Relaxed structures from a DFT study of one W atom on free-standing pristine hexagonal bilayer SiO2

They can include metastable forms and reference structures, such as a clean host or a free molecule. Learned potentials proposed many of the starting structures, and made any amorphous part.

A slab (O56Si28W), relaxed in r2SCAN+rVV10:
85
Lattice="13.1546 4.5569 0 -10.5236 9.1137 0 0 0 18" pbc="T T F"
O 1.342 2.349 6.597
O 3.971 2.303 6.638
O -1.275 2.266 6.711
O 6.592 2.311 6.682
O -0.028 4.605 6.651
O 5.266 4.588 6.677
O 10.506 4.564 6.744
O -3.968 6.818 6.732
O 1.342 6.85 6.68
O 6.635 6.825 6.714
O -1.316 6.879 6.689
O 3.99 6.88 6.683
O -2.686 9.106 6.715
O 2.63 9.133 6.667
O 7.86 9.128 6.741
O -7.899 9.157 6.715
O 3.929 11.454 6.68
O -6.606 6.872 6.773
O 9.268 6.885 6.756
O -1.319 11.359 6.751
O 1.297 11.409 6.89
Si 2.636 1.584 7.177
Si 0.031 3.085 7.178
Si 5.272 3.067 7.202
Si 0.006 6.119 7.21
Si 5.292 6.101 7.227
Si 2.657 7.615 7.217
Si -5.294 6.088 7.281
Si 10.565 6.084 7.279
Si -7.928 7.646 7.277
Si -2.65 7.588 7.251
Si 7.926 7.609 7.272
Si -2.659 10.621 7.256
Si 2.662 10.637 7.253
Si -0.053 12.173 7.33
O 2.608 1.662 8.786
O 0.104 3.114 8.788
O 5.256 3.065 8.814
O 0.014 6.127 8.822
O 5.299 6.102 8.839
O 2.677 7.58 8.832
O 2.868 10.552 8.848
O -5.315 6.078 8.892
O 10.619 6.079 8.895
O -2.65 7.547 8.863
O 7.943 7.599 8.885
O -7.985 7.682 8.896
O -2.73 10.581 8.868
O -0.208 12.292 8.935
O 0.514 9.981 9.992
Si 2.118 10.339 10.272
Si 2.648 1.657 10.392
Si 5.232 3.09 10.424
Si 0.072 3.164 10.394
Si 0.057 6.141 10.432
Si 5.323 6.077 10.449
Si 2.696 7.569 10.448
Si -0.059 11.503 10.365
Si -5.324 6.07 10.501
Si 10.664 6.248 10.494
Si -2.653 7.528 10.474
Si 7.935 7.588 10.494
Si -7.852 7.798 10.5
Si -2.782 10.55 10.48
O 1.169 2.082 10.937
O 3.748 2.701 10.93
O -1.423 2.836 10.893
O 0.389 4.641 10.94
O -7.41 9.31 10.888
O -5.184 4.552 11.037
O 5.543 4.569 10.967
O -1.363 6.688 10.986
O 3.917 6.663 10.987
O 9.202 6.709 11.019
O -6.713 6.758 11.01
O -4.026 6.873 11.023
O 6.556 6.941 11.016
O 1.275 7.034 10.982
O -2.616 9.043 11.021
O 2.872 9.086 10.989
O -4.184 11.172 10.985
O -1.54 11.428 11.038
O 11.271 4.91 11.2
O 3.855 12.192 11.234
W 1.959 12.552 11.403

A slab (O56Si28W, net moment 2 μB), relaxed in r2SCAN+rVV10:
85
Lattice="13.1546 4.5569 0 -10.5236 9.1137 0 0 0 18" pbc="T T F"
O -1.336 2.327 6.817
O 1.276 2.265 6.814
O 3.894 2.289 6.815
O 6.527 2.306 6.83
O 0.022 4.596 6.822
O 5.202 4.574 6.841
O 10.531 4.568 6.755
O -6.53 6.821 6.804
O -3.894 6.811 6.845
O 9.205 6.825 6.83
O -1.268 6.891 6.838
O -7.877 9.101 6.763
O -2.669 9.137 6.814
O 7.906 9.096 6.839
O -1.354 11.407 6.786
O 6.586 6.811 6.858
O 1.363 6.866 6.86
O 3.971 6.901 6.868
O 2.63 9.167 6.863
O 1.308 11.418 6.855
O 3.963 11.408 6.879
Si 2.594 1.492 7.322
Si -0.011 3.075 7.341
Si 10.528 6.068 7.328
Si -7.845 7.59 7.338
Si -2.671 10.659 7.345
Si -0.032 12.168 7.321
Si 5.202 3.052 7.363
Si -5.222 6.062 7.366
Si 0.041 6.117 7.376
Si 5.25 6.088 7.396
Si -2.602 7.623 7.366
Si 7.896 7.581 7.38
Si 2.656 7.66 7.418
Si 2.628 10.676 7.441
O 2.55 1.442 8.945
O -7.712 7.666 8.944
O -0.149 12.25 8.926
O 5.14 3.025 8.976
O -0.015 3.082 8.961
O -5.196 6.041 8.98
O 10.554 6.025 8.951
O 0.04 6.09 8.987
O 5.268 6.05 9.006
O 7.924 7.567 8.994
O -2.577 7.657 8.977
O 2.668 7.661 9.022
O -2.696 10.667 8.959
O 2.612 10.702 9.028
Si 2.516 1.438 10.541
Si 10.564 6.036 10.549
Si -7.782 7.439 10.532
Si -0.104 12.05 10.518
Si 5.122 3.005 10.585
Si -0.03 3.114 10.562
Si -5.131 6.067 10.591
Si 0.088 6.144 10.598
Si 5.232 6.069 10.617
Si 7.905 7.538 10.603
Si -2.536 7.656 10.588
Si 2.678 7.733 10.644
Si -2.736 10.704 10.57
Si 2.612 10.826 10.689
O 0.886 10.915 10.996
O 4.34 10.894 10.992
O 3.844 2.136 11.107
O 1.237 2.251 11.111
O -1.357 2.358 11.113
O -5.209 4.525 11.122
O 5.096 4.527 11.129
O 10.899 4.476 11.085
O 0.018 4.608 11.131
O 6.609 6.747 11.143
O 9.195 6.664 11.109
O -3.771 6.757 11.115
O 1.42 6.832 11.146
O -6.325 7.04 11.107
O -1.19 6.964 11.13
O -8.265 8.985 11.093
O -2.595 9.187 11.116
O -4.115 11.323 11.119
O -1.583 11.723 11.076
O 4.005 6.945 11.155
O 2.604 9.215 11.193
W 2.627 13.371 11.245

A slab (O56Si28W, net moment 2 μB), relaxed in r2SCAN+rVV10:
85
Lattice="13.1546 4.5569 0 -10.5236 9.1137 0 0 0 18" pbc="T T F"
O 2.614 9.031 6.686
O 6.602 2.295 6.819
O -0.034 4.53 6.826
O 5.286 4.543 6.844
O -5.278 4.58 6.818
O 10.496 4.559 6.843
O 1.296 6.781 6.806
O 3.942 6.782 6.805
O 6.578 6.849 6.846
O -3.979 6.915 6.827
O -7.896 9.102 6.837
O -2.562 9.129 6.82
O 1.298 11.324 6.786
O 3.963 11.3 6.784
O 3.967 2.25 6.866
O -1.313 2.252 6.879
O 1.334 2.286 6.878
O -1.346 6.806 6.855
O 9.209 6.859 6.866
O -6.601 6.844 7.195
O -1.292 11.414 7.199
Si 2.619 7.542 7.325
Si 2.624 10.517 7.294
Si 2.64 1.51 7.407
Si 0 3.025 7.403
Si 5.278 3.031 7.393
Si -0.019 6.045 7.372
Si -5.206 6.067 7.437
Si 5.268 6.066 7.372
Si 10.512 6.081 7.41
Si -7.986 7.608 7.422
Si -2.629 7.616 7.389
Si 7.885 7.62 7.39
Si -2.67 10.611 7.441
Si 0.089 12.182 7.427
O 2.626 7.586 8.93
O 2.622 10.409 8.904
O 2.681 1.486 9.019
O 5.276 3.038 9.007
O 0.002 3.092 9.008
O -4.96 5.933 9.011
O -0.006 6.061 8.981
O 5.27 6.076 8.98
O 10.46 6.064 9.021
O -2.635 7.642 9.006
O 7.877 7.642 9.004
O -8.342 7.779 9.041
O -2.913 10.486 9.016
O 0.453 12.357 9.044
W 2.634 12.899 9.116
Si 2.616 1.512 10.634
Si 0 3.064 10.616
Si 5.239 3.056 10.624
Si -5.175 6.076 10.593
Si 0.028 6.095 10.594
Si 5.238 6.104 10.593
Si 10.517 6.1 10.636
Si -2.6 7.631 10.626
Si 7.875 7.622 10.622
Si 2.629 7.681 10.552
Si -2.703 10.639 10.598
Si 2.627 10.78 10.594
Si -7.957 7.596 10.671
Si 0.066 12.181 10.676
O -6.507 6.941 10.843
O -1.382 11.523 10.848
O -1.34 2.342 11.149
O 5.214 4.583 11.136
O 6.567 6.841 11.137
O -1.29 6.853 11.131
O 1.334 6.878 11.097
O 3.942 6.902 11.095
O 2.612 9.186 11.062
O 1.308 2.291 11.152
O 3.933 2.277 11.159
O 6.548 2.303 11.205
O -5.293 4.583 11.193
O 0.032 4.583 11.157
O 10.547 4.585 11.221
O -3.911 6.873 11.197
O 9.191 6.856 11.158
O -7.92 9.112 11.219
O -2.571 9.148 11.197
O 1.166 11.203 11.314
O 4.1 11.171 11.307

A slab (O56Si28W, net moment 4 μB), relaxed in r2SCAN+rVV10:
85
Lattice="13.1546 4.5569 0 -10.5236 9.1137 0 0 0 18" pbc="T T F"
O 3.96 2.258 6.829
O -0.036 4.56 6.829
O -6.558 6.854 6.829
O 9.21 6.854 6.829
O 2.605 9.102 6.829
O -1.31 11.355 6.829
O -1.317 2.266 6.86
O 1.332 2.314 6.861
O 6.588 2.3 6.857
O 10.475 4.549 6.862
O 5.236 4.554 6.852
O -3.93 6.797 6.853
O 1.327 6.806 6.857
O 3.955 6.849 6.852
O 6.584 6.811 6.852
O -1.301 6.865 6.853
O -7.904 9.112 6.86
O -2.674 9.108 6.853
O 7.86 9.108 6.857
O 1.318 11.393 6.86
O 3.968 11.35 6.862
Si 2.639 1.525 7.386
Si -0.007 3.049 7.386
Si 5.258 3.035 7.387
Si -5.264 6.071 7.388
Si -0.005 6.073 7.388
Si 5.258 6.071 7.389
Si 10.506 6.076 7.386
Si -7.881 7.585 7.386
Si -2.635 7.59 7.389
Si 2.629 7.59 7.388
Si 7.888 7.588 7.387
Si -2.635 10.626 7.387
Si 2.631 10.613 7.387
Si -0.015 12.136 7.386
O 2.697 1.557 9
O 5.248 3.032 9
O -0.008 3.115 9
O -5.271 6.078 9
O -0.007 6.062 9
O 5.258 6.071 9
O 10.448 6.111 9
O -7.822 7.553 9
O -2.635 7.59 9
O 2.631 7.6 9
O 7.895 7.582 9
O 2.63 10.546 9
O -2.625 10.629 9
O -0.073 12.101 9
W 2.628 13.666 9.002
Si 2.639 1.525 10.613
Si -0.007 3.049 10.613
Si 5.258 3.035 10.613
Si -5.264 6.072 10.613
Si -0.005 6.072 10.613
Si 5.258 6.071 10.611
Si 10.505 6.076 10.613
Si -7.882 7.586 10.613
Si -2.635 7.59 10.611
Si 2.629 7.59 10.613
Si 7.888 7.589 10.613
Si -2.635 10.626 10.613
Si 2.63 10.613 10.613
Si -0.015 12.136 10.613
O -1.327 2.281 11.139
O 1.323 2.298 11.138
O 6.577 2.281 11.143
O 10.493 4.549 11.138
O 5.258 4.554 11.148
O -3.941 6.817 11.148
O -1.312 6.845 11.148
O 1.316 6.824 11.144
O 3.944 6.83 11.148
O 6.573 6.83 11.148
O -7.886 9.112 11.139
O -2.651 9.108 11.148
O 7.881 9.109 11.144
O 1.309 11.377 11.139
O 3.958 11.367 11.139
O 3.95 2.275 11.171
O -0.017 4.56 11.171
O -6.568 6.838 11.171
O 9.2 6.837 11.171
O 2.625 9.102 11.171
O -1.32 11.373 11.171

A slab (O56Si28W), relaxed in r2SCAN+rVV10:
85
Lattice="13.1546 4.5569 0 -10.5236 9.1137 0 0 0 18" pbc="T T F"
W 11.843 4.567 6.595
O -0.642 1.797 6.798
O 1.962 11.863 6.768
O 6.724 2.4 7.021
O -0.117 4.487 6.982
O 5.105 4.513 7.017
O -3.799 6.582 7.037
O 1.347 6.754 6.964
O 6.522 6.772 6.983
O -1.238 6.895 6.987
O 3.937 6.913 6.979
O 9.126 7.039 6.968
O -2.803 9.039 7.016
O 2.491 9.182 6.99
O 7.576 9.197 7.021
O -1.224 11.153 7.015
O 4.208 1.972 7.062
O 1.739 2.637 7.11
O -6.313 7.207 7.074
O -8.14 9.13 7.066
O 4.355 11.06 7.114
Si 0.213 2.99 7.507
Si 0.011 6.024 7.507
Si 5.189 6.05 7.529
Si 2.591 7.635 7.5
Si 7.742 7.672 7.525
Si 2.824 10.688 7.501
Si 2.771 1.508 7.609
Si 5.342 3.009 7.571
Si 9.927 5.79 7.639
Si -5.236 6.115 7.581
Si -2.604 7.529 7.554
Si -7.768 7.637 7.611
Si -2.627 10.549 7.555
Si -0.518 12.437 7.724
O 8.892 4.533 8.002
O 0.043 2.944 9.106
O 0.026 6.022 9.117
O 5.206 6.056 9.14
O 10.534 6.307 9.072
O 2.603 7.631 9.109
O 7.794 7.642 9.137
O 2.656 10.745 9.105
O 2.746 1.454 9.214
O 5.308 3.038 9.181
O -5.246 6.083 9.19
O -2.596 7.562 9.163
O -7.786 7.673 9.217
O -2.627 10.571 9.17
O 0.045 11.906 9.152
Si 0.022 2.994 10.722
Si 0.025 6.042 10.729
Si 10.51 6.118 10.677
Si 2.621 7.618 10.72
Si 7.863 7.601 10.749
Si 2.652 10.677 10.724
Si 0.013 12.117 10.748
Si 2.682 1.503 10.823
Si 5.297 3.042 10.793
Si -5.237 6.07 10.803
Si 5.242 6.077 10.751
Si -7.84 7.61 10.826
Si -2.599 7.569 10.776
Si -2.606 10.608 10.785
O 10.495 4.569 11.121
O 0.04 4.518 11.245
O 2.615 9.146 11.228
O 1.333 2.248 11.29
O -1.31 2.261 11.259
O 5.266 4.566 11.313
O -3.908 6.811 11.327
O -1.286 6.792 11.289
O 1.322 6.834 11.26
O 6.552 6.841 11.289
O 9.187 6.836 11.257
O 3.931 6.859 11.27
O -2.601 9.086 11.321
O 7.893 9.105 11.324
O -3.913 11.386 11.323
O -1.291 11.368 11.333
O 1.366 11.449 11.318
O 3.987 11.384 11.287
O 3.983 2.29 11.353
O -6.535 6.838 11.366
O -7.851 9.114 11.405

A slab (O56Si28W, net moment 2 μB), relaxed in r2SCAN+rVV10:
85
Lattice="13.1546 4.5569 0 -10.5236 9.1137 0 0 0 18" pbc="T T F"
O 11.05 5.436 6.389
W 1.908 13.237 6.775
O 9.121 7.078 7.045
O 1.156 2.268 7.14
O 6.455 6.855 7.109
O 7.643 9.215 7.096
O -1.296 11.354 7.105
O 3.86 2.296 7.18
O 5.428 4.441 7.168
O 0.512 4.823 7.194
O 3.798 6.443 7.242
O -1.364 6.712 7.196
O -6.768 6.905 7.196
O -4.055 6.873 7.162
O -2.559 9.04 7.163
O -8.074 9.163 7.176
O -3.992 11.209 7.152
O 3.622 11.596 7.231
O 1.263 7.283 7.276
O -1.45 3.165 7.378
Si 10.587 6.537 7.447
O 3.35 8.977 7.362
O 1.134 10.283 7.461
Si 7.747 7.69 7.609
Si 0.227 11.671 7.645
Si 2.517 1.576 7.718
Si 5.267 2.93 7.698
Si 0.104 3.366 7.737
Si 5.263 5.945 7.71
Si -5.409 6.15 7.683
Si -2.669 7.53 7.702
Si -2.595 10.571 7.671
Si 0.09 6.279 7.756
Si 2.765 7.533 7.815
Si -8.072 7.662 7.759
Si 2.695 10.357 7.868
O 10.535 6.007 8.994
O 7.764 7.672 9.217
O 2.549 1.541 9.326
O 5.247 2.948 9.307
O 0.285 3.274 9.326
O 5.299 6.006 9.321
O -5.355 6.126 9.292
O -2.669 7.527 9.313
O -2.615 10.607 9.286
O 0.022 11.877 9.254
O 0.03 6.197 9.369
O 2.702 7.524 9.425
O -8.04 7.615 9.361
O 2.814 10.524 9.454
Si 10.551 6.045 10.614
Si 7.892 7.593 10.818
Si 0.022 12.077 10.839
Si 2.596 1.536 10.946
Si 5.269 2.988 10.918
Si 0.04 3.103 10.902
Si 5.307 6.024 10.935
Si -5.293 6.079 10.904
Si -2.647 7.578 10.924
Si -2.614 10.618 10.897
Si 0.004 6.112 10.982
Si 2.68 7.545 11.036
Si -7.942 7.601 10.982
Si 2.665 10.578 11.057
O -1.316 2.287 11.167
O 10.596 4.539 11.188
O 9.243 6.801 11.186
O -5.241 4.543 11.4
O 6.625 6.808 11.433
O -2.604 9.101 11.436
O -3.955 11.321 11.448
O -1.327 11.422 11.446
O 1.293 2.293 11.519
O 3.925 2.283 11.46
O 5.326 4.503 11.457
O -0.035 4.589 11.519
O -6.614 6.822 11.457
O -3.984 6.844 11.451
O -1.335 6.841 11.499
O 3.997 6.756 11.531
O -7.904 9.13 11.48
O 1.303 11.322 11.485
O 1.333 6.825 11.559
O 2.699 9.059 11.601
O 3.932 11.411 11.611
